Relaxed structures: amorphous Si57Y37Ge6 oxide

A learned potential made each cell by melting and quenching, and DFT then relaxed it at 0 K.

A cell of the glass, with its volume free (Ge2O67Si21Y14), relaxed in r2SCAN+rVV10:
104
Lattice="11.1455 0 0 0 11.1455 0 0 0 11.1455" pbc="T T T"
O 7.927 3.835 0.159
Si 8.013 9.964 0.282
Si 1.504 0.895 0.391
O 5.926 1.51 0.495
O 3.437 6.882 0.457
O 2.785 4.419 0.575
O 0.841 5.907 0.645
Y 7.349 5.947 0.551
O 2.469 10.725 0.577
O 10.551 3.31 0.886
O 9.445 9.595 0.911
Si 5.678 11.125 0.927
O 0.035 0.299 0.987
Y 4.542 3.153 0.998
O 5.803 7.638 1.138
O 2.264 2.049 1.232
O 5.404 5.162 1.231
O 9.576 6.364 1.309
O 7.032 10.342 1.548
Si 4.693 6.573 1.565
Si 10.607 10.168 1.878
Y 1.1 3.792 2.047
O 0.532 8.953 1.997
O 4.561 0.032 2.115
Si 3.08 10.578 2.075
O 3.115 9.004 2.464
O 7.878 5.487 2.864
Si 9.457 5.914 2.925
Si 1.68 8.415 2.975
O 1.838 6.843 3.089
O 2.092 0.133 3.165
O 5.284 3.536 3.191
O 4.528 6.471 3.203
O 10.025 10.497 3.346
O 6.544 1.125 3.405
O 10.544 4.82 3.419
O 9.658 7.25 3.807
O 1.075 2.44 3.968
O 2.252 4.587 3.989
Y 7.752 10.717 4.114
Ge 5.373 2.09 4.166
Ge 3.101 6.08 4.23
Si 2.157 1.273 4.349
Y 6.309 5.124 4.33
O 3.734 1.613 4.484
O 1.441 9.061 4.493
O 7.59 8.646 4.735
Y 0.509 4.185 5.236
Si 8.78 7.659 5.155
O 9.28 0.795 5.366
O 4.354 5.122 5.416
Y 10.942 10.445 5.423
O 3.005 7.278 5.508
O 1.537 0.663 5.724
O 6.19 2.781 5.679
O 8.221 6.182 5.737
Si 2.589 8.808 5.693
O 3.845 9.75 5.781
O 6.482 0.164 5.981
O 9.9 8.487 6.053
O 9.879 3.339 6.326
Si 9.515 1.78 6.638
Si 6.592 1.579 6.765
O 3.249 2.96 6.834
Si 3.658 4.496 6.767
O 2.165 5.252 6.847
O 1.57 9.056 6.998
O 8.076 1.824 7.431
O 10.654 0.978 7.511
Y 4.998 10.399 7.468
O 11.051 5.975 7.648
Y 8.885 5.176 7.659
Y 1.767 1.73 7.862
O 4.556 5.059 7.985
O 5.707 1.359 8.099
Si 1.215 5.162 8.203
Y 10.706 8.155 8.192
O 2.978 11.092 8.208
O 0.857 3.639 8.399
O 7.086 4.217 8.4
O 8.529 7.202 8.425
O 6.392 8.922 8.353
Si 2.207 9.701 8.485
O 9.1 9.69 8.594
Si 7.898 8.627 8.867
O 3.4 8.698 8.874
Si 5.709 4.778 9.086
O 0.76 9.833 9.181
O 2.009 5.877 9.467
Y 10.235 0.296 9.653
O 9.387 2.438 9.745
Y 7.071 2.148 9.817
O 6.041 6.175 9.851
O 1.13 1.271 10.026
O 5.263 3.587 10.092
O 9.87 5.104 10.208
Y 5.076 8.224 10.175
O 10.655 7.617 10.271
O 8.129 0.135 10.504
O 7.621 8.6 10.553
O 5.248 10.26 10.799
Si 9.494 3.58 10.886
Si 2.308 5.785 11.065
Si 10.553 6.326 11.126

A cell of the glass, with its volume free (Ge2O65Si20Y14), relaxed in r2SCAN+rVV10:
101
Lattice="11.0865 0 0 0 11.0865 0 0 0 11.0865" pbc="T T T"
O 8.948 7.936 0.333
O 10.019 0.86 0.576
Y 10.431 9.639 0.579
O 6.035 1.128 0.707
O 3.5 2.391 0.666
O 6.244 6.028 1.038
Y 1.566 6.293 1.018
Y 10.368 3.165 1.282
O 1.416 3.979 1.301
Si 4.929 6.915 1.322
O 0.57 8.178 1.531
O 10.469 5.595 1.721
Si 2.366 2.747 1.764
O 1.255 1.525 1.871
O 3.66 6.156 1.975
Y 8.314 6.393 1.97
O 7.985 4.105 2.069
O 5.286 8.205 2.258
Ge 5.905 0.777 2.422
O 11.069 10.386 2.62
O 6.931 10.385 2.743
Si 0.418 0.774 3.064
O 7.076 1.945 3.114
O 4.422 0.709 3.225
O 3.018 2.995 3.199
O 10.148 1.658 3.29
Si 7.066 3.595 3.336
Si 10.905 5.613 3.329
Si 6.243 8.957 3.309
O 5.625 4.249 3.46
O 1.309 6.255 3.502
O 10.758 4.078 3.68
O 7.462 7.943 3.66
Y 0.248 8.501 3.729
Y 3.535 5.003 3.838
O 9.852 6.732 3.956
Y 8.502 0.495 4.401
O 1.237 0.869 4.481
O 5.354 9.483 4.55
O 7.956 3.851 4.699
Y 3.383 1.462 4.973
O 9.616 9.71 4.979
Y 0.046 2.751 5.299
O 6.652 0.751 5.529
O 2.07 3.441 5.541
O 1.312 9.233 5.46
Y 8.372 8.078 5.828
Si 5.828 10.433 5.827
O 3.723 5.409 5.909
O 9.601 1.278 6.099
Si 8.298 4.166 6.242
O 4.496 0.052 6.459
O 3.588 8.23 6.517
O 6.97 9.491 6.493
Si 3.086 4.123 6.622
O 9.884 4.051 6.574
O 4.174 2.893 6.689
O 7.93 5.724 6.667
Si 2.076 8.687 6.732
Y 10.669 10.69 6.853
O 5.878 6.961 7.029
O 7.606 3.111 7.259
O 10.026 8.61 7.445
O 1.274 7.487 7.514
Y 5.802 1.809 7.622
O 0.621 1.658 7.66
Si 4.523 7.554 7.651
O 1.896 9.98 7.792
O 2.247 4.498 7.973
Si 6.94 6.149 7.954
Y 9.609 2.595 8.278
Si 11.043 7.805 8.419
O 3.828 6.433 8.529
O 4.883 8.734 8.713
O 7.726 7.32 8.796
O 6.511 5.005 8.932
O 9.54 0.482 8.954
O 6.192 0.38 9.128
O 10.301 6.575 9.119
Si 1.156 1.801 9.207
Si 2.706 5.493 9.186
O 2.739 2.133 9.256
Si 1.696 9.973 9.41
O 0.411 8.93 9.622
O 5.246 2.791 9.727
O 1.111 0.284 9.911
O 0.122 2.789 9.961
O 1.624 6.335 9.978
Ge 8.839 6.807 10.065
Si 3.747 2.938 10.238
Si 4.44 8.893 10.245
O 8.378 2.415 10.31
O 3.423 4.535 10.309
O 2.952 9.557 10.278
Si 8.97 0.88 10.437
Si 6.378 11.068 10.636
Y 6.782 4.038 10.844
O 8.593 5.3 10.872
O 7.969 10.736 10.892
O 4.3 7.497 11.026
O 5.481 9.793 11.065

A cell of the glass, with its volume free (Ge3O64Si20Y12), relaxed in r2SCAN+rVV10:
99
Lattice="10.9127 0 0 0 10.9127 0 0 0 10.9127" pbc="T T T"
Ge 4.401 8.287 0.002
O 2.71 3.455 0.122
O 4.926 1.728 0.173
O 10.298 2.804 0.504
Y 0.854 8.455 0.458
O 7.515 9.422 0.494
Si 5.971 2.912 0.602
O 5.538 7.097 0.649
O 5.484 4.438 0.752
O 1.102 5.127 1.01
O 4.486 9.644 1.146
O 2.36 0.995 1.235
Si 5.443 5.846 1.609
Y 6.544 10.89 1.58
O 8.792 0.573 1.818
Y 1.278 3.038 1.907
O 6.547 2.412 2.028
O 10.619 7.229 2.085
O 0.427 10.027 2.071
Y 8.921 2.778 2.309
Si 0.251 5.715 2.253
O 4.03 5.895 2.426
O 2.378 8.16 2.477
Si 10.16 0.129 2.597
O 6.732 5.839 2.621
O 10.247 4.48 2.714
Y 2.953 10.367 2.779
O 10.785 1.594 2.971
Si 2.834 6.737 3.156
O 3.16 2.933 3.252
O 4.91 0.62 3.424
O 1.483 5.882 3.373
O 7.065 10.523 3.718
O 8.207 7.99 3.825
O 9.68 10.187 3.939
Si 7.302 6.642 3.955
Y 0.141 8.356 4.032
Y 5.49 2.708 4.061
O 7.738 3.008 4.202
O 4.527 9.371 4.412
O 8.257 5.587 4.694
O 3.329 7.069 4.664
O 5.937 7.072 4.716
Si 5.669 10.589 4.658
Si 2.573 2.907 4.756
Ge 8.192 9.522 4.794
O 1.566 9.996 4.766
O 1.147 3.487 5.055
Si 4.619 7.888 5.165
O 2.653 1.347 5.294
Si 8.092 4.107 5.349
O 3.865 3.644 5.529
O 5.586 1.022 5.747
O 0.199 7.042 5.664
O 6.589 9.663 5.813
Si 1.721 0.172 5.948
O 6.555 4.204 6.023
O 9.126 9.262 6.248
O 9.231 3.69 6.35
O 0.429 0.812 6.736
O 4.533 8.099 6.732
Y 0.283 3.17 7.01
Si 3.843 3.815 7.182
Si 0.311 7.055 7.247
O 2.653 10.442 7.162
Si 5.589 1.251 7.383
Si 6.339 5.092 7.416
O 6.992 6.513 7.409
O 4.701 5.132 7.623
O 4.742 2.562 7.696
O 2.39 3.778 7.749
O 1.674 6.336 7.848
Y 6.551 8.531 7.795
O 0.611 8.601 7.779
Y 10.071 10.172 7.927
O 7.078 1.509 7.96
O 9.899 6.376 7.955
O 4.895 0.035 8.215
Y 2.923 8.079 8.187
O 6.987 4.132 8.552
Si 3.271 10.901 8.612
O 8.061 9.778 8.836
Si 7.598 2.708 8.928
O 9.209 2.529 8.972
O 2.772 1.403 9.187
O 0.375 3.888 9.155
O 4.996 8.379 9.284
Si 9.629 6.382 9.572
O 2.766 9.79 9.643
Y 1.936 5.221 9.865
Si 10.014 3.541 10.039
O 8.478 7.457 9.96
O 9.148 4.929 10.183
O 0.16 6.776 10.183
Si 8.543 9.086 10.249
O 10.121 9.531 10.276
O 7.213 2.584 10.52
O 2.866 7.365 10.546
Ge 3.162 1.816 10.845

A cell of the glass, with its volume free (Ge2O65Si20Y14), relaxed in r2SCAN+rVV10:
101
Lattice="10.8171 0 0 0 10.8171 0 0 0 10.8171" pbc="T T T"
Y 6.703 5.203 0.048
O 7.766 10.012 0.04
Si 10.563 0.875 0.118
O 3.483 10.553 0.239
O 2.723 3.881 0.347
O 9.48 8.024 0.258
O 0.228 10.146 0.298
O 4.723 6.374 0.679
Si 8.11 8.727 0.907
O 7.279 1.823 1.047
Si 1.394 3.227 1.046
O 6.851 7.691 0.98
O 0.28 4.397 1.222
O 8.619 5.483 1.166
Si 5.519 2.105 1.364
O 9.764 1.236 1.474
O 5.901 3.751 1.564
Si 5.367 7.425 1.717
Si 4.202 10.354 1.693
O 5.517 0.438 1.782
O 4.54 8.798 1.865
Si 8.381 1.605 2.184
O 4.102 2.357 2.261
O 1.482 2.488 2.472
O 8.575 8.921 2.469
O 2.904 5.287 2.848
O 1.495 7.683 2.831
Y 9.626 5.04 2.903
O 3.144 10.717 2.903
O 8.615 2.979 3.048
O 5.599 6.811 3.179
O 7.987 0.506 3.31
Ge 2.735 1.666 3.407
Y 4.72 4.307 3.417
Si 2.07 6.384 3.594
Si 8.668 9.903 3.739
O 7.286 4.995 3.936
O 10.208 10.17 4.238
O 0.71 5.7 4.325
Y 1.794 9.262 4.271
O 1.383 0.667 4.355
Si 7.715 3.532 4.37
O 6.463 2.612 4.65
O 3.47 2.709 4.595
O 9.217 6.616 4.587
Y 7.004 7.031 4.858
O 2.889 7.115 4.864
O 7.807 9.314 4.984
Si 0.016 0.618 5.324
O 8.974 3.679 5.411
Si 10.6 6.564 5.404
O 4.44 5.126 5.625
O 9.133 0.983 5.797
O 0.321 8.054 5.753
O 5.099 10.53 5.947
Y 6.814 0.907 6.002
O 0.252 2.142 6.006
Si 3.889 6.579 6.091
O 5.224 7.53 6.186
O 2.858 9.357 6.353
Si 9.543 2.618 6.539
O 2.84 1.137 6.677
Y 3.699 3.236 6.681
O 0.326 10.51 6.676
O 1.818 4.137 6.837
Si 3.736 10.659 6.768
O 10.613 5.871 6.874
Y 9.138 9.439 6.937
O 7.865 7.496 7.076
O 7.093 4.922 7.268
O 8.121 2.367 7.432
O 5.718 2.513 7.429
O 3.046 6.687 7.493
Si 0.6 4.667 7.671
Y 1.461 8.362 7.695
O 10.302 3.437 7.845
O 7.337 10.368 7.86
Si 6.941 3.439 7.955
Y 5.76 8.679 7.971
Y 1.132 1.43 8.127
Si 7.554 6.276 8.122
O 4.358 10.534 8.374
O 10.256 8.899 8.726
O 2.921 2.413 8.784
O 6.297 6.814 9.01
O 1.882 10.231 8.958
O 1.036 5.204 9.133
O 8.655 5.821 9.176
O 4.574 4.594 9.341
O 3.796 8.394 9.45
O 9.757 1.025 9.541
O 7.174 3.403 9.541
Si 3.345 9.949 9.578
Y 7.532 1.007 9.658
Y 3.186 6.248 9.849
Ge 3.87 3.138 9.997
O 1.073 7.644 10.205
Si 10.733 8.79 10.276
Y 10.263 5.864 10.537
O 5.058 1.979 10.577
O 0.94 1.996 10.798

A cell of the glass, with its volume free (Ge2O67Si21Y14), relaxed in r2SCAN+rVV10:
104
Lattice="11.3343 0 0 0 11.3343 0 0 0 11.3343" pbc="T T T"
O 11.236 5.398 0.005
O 9.806 2.574 0.249
O 6.767 1.715 0.535
O 1.748 10.969 0.492
O 4.491 0.444 0.552
Si 4.726 10.104 0.613
O 9.406 11.289 0.674
O 2.166 4.744 1.043
O 9.101 6.484 0.968
O 6.276 9.898 1.067
O 11.072 9.126 1.194
Y 1.79 8.68 1.307
Y 0.453 3.325 1.483
Si 9.942 10.064 1.689
O 3.757 9.673 1.819
Y 8.233 1.78 1.958
O 8.605 9.231 2.077
Si 7.143 9.845 2.41
Y 2.868 0.253 2.543
Y 3.402 5.333 2.725
O 4.791 6.928 2.736
O 7.62 3.775 2.781
Y 9.091 5.687 2.848
O 1.663 6.99 2.827
O 10.176 2.572 2.888
O 1.991 2.546 2.993
O 11.271 5.05 2.995
O 10.361 10.934 3.051
O 7.462 11.288 3.114
O 1.5 9.881 3.221
O 6.554 8.835 3.55
Si 0.398 6.459 3.673
O 7.049 6.191 3.785
Si 5.872 7.381 3.808
O 4.905 4.027 3.893
O 10.311 7.256 3.851
Ge 6.561 4.425 3.981
Si 0.335 10.581 4.072
O 4.122 0.404 4.272
O 1.124 0.659 4.381
Si 10.172 2.793 4.474
Si 1.628 2.217 4.57
O 2.96 5.391 4.789
O 9.315 4.136 4.851
Y 8.689 10.823 5.019
O 0.309 3.013 5.14
O 9.55 1.511 5.23
O 0.751 6.448 5.335
O 10.841 9.913 5.281
O 5.366 7.37 5.366
O 2.804 2.505 5.594
Si 4.728 0.165 5.718
O 6.894 4.232 5.724
O 2.859 7.966 5.724
Si 2.314 6.428 5.833
O 4.823 9.87 6.027
O 6.181 0.771 6.081
Y 10.208 7.669 6.15
Y 4.131 3.999 6.178
Si 8.477 4.491 6.25
Si 4.37 8.336 6.219
O 8.488 9.057 6.418
O 8.895 5.971 6.587
O 3.821 0.521 7.113
O 8.714 0.091 7.18
O 1.085 0.706 7.177
O 2.83 5.751 7.212
O 8.746 3.296 7.334
Y 10.486 1.503 7.428
O 4.414 8.154 7.828
Si 8.455 9.913 7.822
Si 2.464 1.048 7.883
O 5.181 3.178 7.908
O 0.202 7.777 7.861
Y 7.017 1.689 7.955
O 2.466 2.597 8.435
O 7.045 9.912 8.54
O 11.23 3.222 8.726
O 9.779 9.563 8.73
Y 4.943 10.22 8.676
Y 3.411 6.696 9.129
Si 11.086 8.632 9.132
O 2.627 0.126 9.274
O 8.973 1.418 9.306
Si 5.418 3.808 9.42
Si 1.36 3.27 9.454
O 7.01 3.487 9.543
O 4.905 5.321 9.513
O 5.746 0.762 9.563
Y 9.14 3.792 9.579
O 1.872 4.861 9.684
O 9.1 5.83 9.747
O 1.035 9.477 9.719
O 0.031 0.482 9.87
Si 1.4 10.973 10.267
O 10.662 7.767 10.418
O 4.707 2.903 10.628
O 4.387 9.359 10.568
Ge 9.932 1.035 10.699
O 1.263 2.644 10.924
Si 9.929 6.449 10.944
Si 5.454 1.491 10.993
O 2.189 7.021 11.04
Si 1.531 5.555 11.147
